Relaxed crystal structures

MgO2 (Pa-3), relaxed in PBE0:
{"group": "Pa-3", "cell": {"a": 4.834}, "sites": [["Mg", "4a", 0, 0, 0], ["O", "8c", 0.4128, 0.4128, 0.4128]]}

MgGeO3 (R-3), relaxed in PBE0:
{"group": "R-3", "cell": {"a": 4.936, "c": 13.747}, "sites": [["Mg", "6c", 0, 0, 0.359], ["Ge", "6c", 0, 0, 0.154], ["O", "18f", 0.3159, 0.0256, 0.2437]]}

MgGeO3 (Cmcm), relaxed in PBE0:
{"group": "Cmcm", "cell": {"a": 2.805, "b": 9.336, "c": 6.922}, "sites": [["Mg", "4c", 0, 0.2604, 0.25], ["Ge", "4a", 0, 0, 0], ["O", "4c", 0, 0.9171, 0.25], ["O", "8f", 0, 0.6303, 0.4401]]}

MgHfO3 (R32), relaxed in PBE0:
{"group": "R32", "cell": {"a": 5.274, "c": 14.313}, "sites": [["Hf", "6c", 0, 0, 0.1033], ["Mg", "6c", 0, 0, 0.3927], ["O", "9d", 0.2934, 0, 0], ["O", "9e", 0.6935, 0, 0.5]]}

MgHfO3 (C2/m), relaxed in PBE0:
{"group": "C2/m", "cell": {"a": 12.966, "b": 3.233, "c": 6.185, "beta": 105.1}, "sites": [["Mg", "4i", 0.0914, 0, 0.7846], ["Hf", "4i", 0.3505, 0, 0.6937], ["O", "4i", 0.1616, 0, 0.11], ["O", "4i", 0.4938, 0, 0.2556], ["O", "4i", 0.826, 0, 0.4469]]}
